Relaxed surfaces of SnIn2Sc3Pd2Co4 (Immm)

Miller indices refer to the conventional cell with roughly a = 4.5 Å, b = 13.6 Å, c = 6.3 Å. A slab's termination, or an adsorbate's site, needn't be the most stable one. Unless it was free, the lattice is the bulk crystal's, which may come from another functional.

A (100) slab (20 Co, 10 In, 10 Pd, 15 Sc and 5 Sn atoms, net moment 22.4 μB), relaxed in r2SCAN+rVV10:
60
Lattice="6.3356 0 0 0 13.3493 0 0 0 23.8549" pbc="T T F"
Sn 0 0 7.209
Sc 3.168 0 7.386
In 0 4.345 7.43
In 0 9.004 7.43
Sc 3.168 4.352 7.457
Pd 1.486 6.675 7.522
Pd 4.85 6.675 7.522
Sc 3.168 8.998 7.457
Co 1.516 2.143 7.569
Co 4.819 2.143 7.569
Co 1.516 11.206 7.569
Co 4.819 11.206 7.569
Pd 1.566 0 9.638
Pd 4.77 0 9.638
Co 1.623 4.486 9.646
Co 4.713 4.486 9.646
Sn 3.168 6.675 9.642
Co 1.623 8.863 9.646
Co 4.713 8.863 9.646
Sc 0 2.329 9.745
In 3.168 2.283 9.701
Sc 0 6.675 9.708
Sc 0 11.021 9.745
In 3.168 11.067 9.701
Sn 0 0 11.927
Sc 3.168 0 11.927
Co 1.584 2.185 11.927
Co 4.752 2.185 11.927
Sc 3.168 4.35 11.927
In 0 4.387 11.927
Pd 1.614 6.675 11.927
Pd 4.721 6.675 11.927
In 0 8.963 11.927
Sc 3.168 8.999 11.927
Co 1.584 11.164 11.927
Co 4.752 11.164 11.927
Sc 0 2.329 14.11
Sc 0 6.675 14.147
Sc 0 11.021 14.11
Pd 1.566 0 14.217
Pd 4.77 0 14.217
In 3.168 2.283 14.154
Co 1.623 4.486 14.209
Co 4.713 4.486 14.209
Sn 3.168 6.675 14.213
Co 1.623 8.863 14.209
Co 4.713 8.863 14.209
In 3.168 11.067 14.154
Co 1.516 2.143 16.286
Co 4.819 2.143 16.286
Pd 1.486 6.675 16.333
Pd 4.85 6.675 16.333
Co 1.516 11.206 16.286
Co 4.819 11.206 16.286
In 0 4.345 16.424
Sc 3.168 4.352 16.398
In 0 9.004 16.424
Sc 3.168 8.998 16.398
Sc 3.168 0 16.469
Sn 0 0 16.646

A (010) slab (8 Co, 4 In, 4 Pd, 6 Sc and 2 Sn atoms, net moment 7.8 μB), relaxed in r2SCAN+rVV10 with the first 8 atoms held:
24
Lattice="4.4775 0 0 0 6.3356 0 0 0 26.0734" pbc="T T F"
Sc 2.239 0 11.949
Pd 0 1.577 11.949
Sn 2.239 3.168 11.949
Pd 0 4.758 11.949
Co 2.239 1.59 14.125
Co 2.239 4.746 14.125
In 0 0 14.261
Sc 0 3.168 14.277
In 2.239 3.168 7.536
Sc 2.239 0 7.566
Co 0 1.735 7.557
Co 0 4.601 7.557
In 0 0 9.609
Co 2.239 1.563 9.73
Sc 0 3.168 9.665
Co 2.239 4.772 9.73
Sc 2.239 0 16.291
In 2.239 3.168 16.32
Co 0 1.597 16.495
Co 0 4.738 16.495
Pd 2.239 1.526 18.526
Pd 2.239 4.81 18.526
Sc 0 3.168 18.632
Sn 0 0 18.685

A (132) slab (20 Co, 10 In, 10 Pd, 15 Sc and 5 Sn atoms, net moment 21 μB), relaxed in r2SCAN+rVV10:
60
Lattice="7.7199 0 0 0.0028 10.9695 0 0 0 23.947" pbc="T T F"
Sc 1.346 1.814 7.434
In 6.366 3.679 7.403
Sn 1.327 7.299 7.406
In 3.937 0.036 7.497
Pd 1.258 4.593 7.546
Sc 3.897 5.52 7.547
Sc 6.396 9.167 7.491
Co 3.941 2.715 7.615
Co 6.536 6.374 7.566
Co 3.765 8.345 7.563
Pd 1.382 10.035 7.554
Co 6.394 0.977 7.657
Sn 0.006 0 9.718
Co 2.518 0.928 9.659
Pd 0.021 2.737 9.665
Co 5.162 4.595 9.726
Sc 0.009 5.482 9.734
Co 2.548 6.413 9.694
In 5.078 7.323 9.682
Pd 0.007 8.214 9.71
Co 5.22 10.04 9.718
Sc 5.06 1.826 9.758
In 2.643 3.664 9.772
Sc 2.66 9.145 9.811
In 3.773 0 11.92
Co 1.242 4.559 11.926
Sc 3.774 5.486 11.943
Pd 6.419 6.41 11.949
Co 1.233 10.056 11.934
Pd 6.424 0.901 11.998
Sc 1.349 1.825 12.004
Co 3.881 2.752 12.021
Sn 6.421 3.656 11.974
In 1.35 7.311 12.027
Co 3.893 8.225 12.013
Sc 6.423 9.14 11.974
Sc 2.466 9.136 14.136
Sc 5.114 1.829 14.213
Co 7.681 2.716 14.221
In 2.48 3.647 14.175
Sc 0.063 5.485 14.189
Sn 5.117 7.311 14.229
Co 7.626 8.241 14.229
Pd 5.119 10.067 14.237
Co 2.575 0.898 14.253
Pd 5.102 4.574 14.282
Co 2.605 6.383 14.288
In 0.048 10.958 14.265
Co 1.182 4.596 16.332
Co 6.449 6.334 16.29
Co 6.307 0.937 16.381
Sc 1.226 1.791 16.4
Pd 3.865 2.718 16.401
Pd 3.743 8.245 16.393
Co 1.361 9.936 16.384
Sn 3.796 0.012 16.541
In 6.477 3.632 16.544
Sc 3.777 5.497 16.513
In 1.186 7.275 16.45
Sc 6.45 9.114 16.456

A (110) slab (24 Co, 12 In, 12 Pd, 18 Sc and 6 Sn atoms, net moment 26.2 μB), relaxed in r2SCAN+rVV10:
72
Lattice="7.7199 0 0 -2.5205 11.5552 0 0 0 27.6352" pbc="T T F"
Pd 2.574 7.687 7.635
Pd 3.798 10.309 7.629
In 2.63 2.283 8.234
Sc 3.819 5.195 8.235
In 5.236 8.059 8.155
Sc -1.229 10.998 8.223
Co 3.93 0.038 8.887
Co 0.052 8.612 8.864
Co 5.075 2.913 8.963
Co 6.361 5.81 8.953
Sn 6.446 0.684 9.468
Sc 0.017 3.465 9.47
Sn 1.225 6.284 9.468
Sc 2.599 9.257 9.66
Co 1.23 1.169 10.215
Co 2.519 4.086 10.232
Co 3.785 6.919 10.238
Co 5.154 9.903 10.22
Sc 3.769 1.785 11.002
In 5.047 4.664 11
Sc -1.384 7.561 10.969
In -0.021 10.443 10.961
Pd 6.447 2.36 11.679
Pd -0.027 5.172 11.675
Pd 1.274 8.042 11.665
Pd 2.645 11.037 11.675
In 1.347 2.869 12.423
Sc 2.636 5.742 12.445
In 3.938 8.648 12.426
Sc -2.449 11.541 12.426
Co 2.594 0.577 13.133
Co 5.183 6.366 13.141
Co -1.231 9.238 13.119
Co 3.873 3.448 13.156
Sn 5.123 1.169 13.818
Sc 6.416 4.062 13.843
Sn 0.003 6.946 13.818
Sc 1.309 9.831 13.792
Co -0.068 1.76 14.502
Co 1.237 4.654 14.517
Co 2.542 7.527 14.494
Co 3.853 10.444 14.479
Sc 2.454 2.351 15.209
In 3.787 5.244 15.209
Sc 5.089 8.15 15.191
In -1.342 11.024 15.212
Pd 5.081 2.855 15.961
Pd -1.269 5.85 15.97
Pd 0.032 8.72 15.96
Pd 1.278 11.533 15.956
Sc 6.477 0.552 16.633
In 2.679 9.228 16.635
In 0.027 3.45 16.674
Sc 1.39 6.331 16.666
Co 1.296 1.168 17.42
Co 2.572 3.99 17.415
Co 3.94 6.973 17.397
Co 5.206 9.806 17.403
Sc 5.127 4.635 17.975
Sn 3.8 1.653 18.167
Sn -1.219 7.608 18.168
Sc -0.011 10.427 18.165
Co 6.316 2.299 18.748
Co 1.365 8.083 18.683
Co 2.651 10.979 18.672
Co -0.046 5.28 18.772
In 7.616 0.054 19.402
Sc 1.235 2.894 19.412
Sc 3.907 8.697 19.4
In 2.49 5.833 19.481
Pd 3.928 3.584 20.006
Pd 5.152 6.206 20
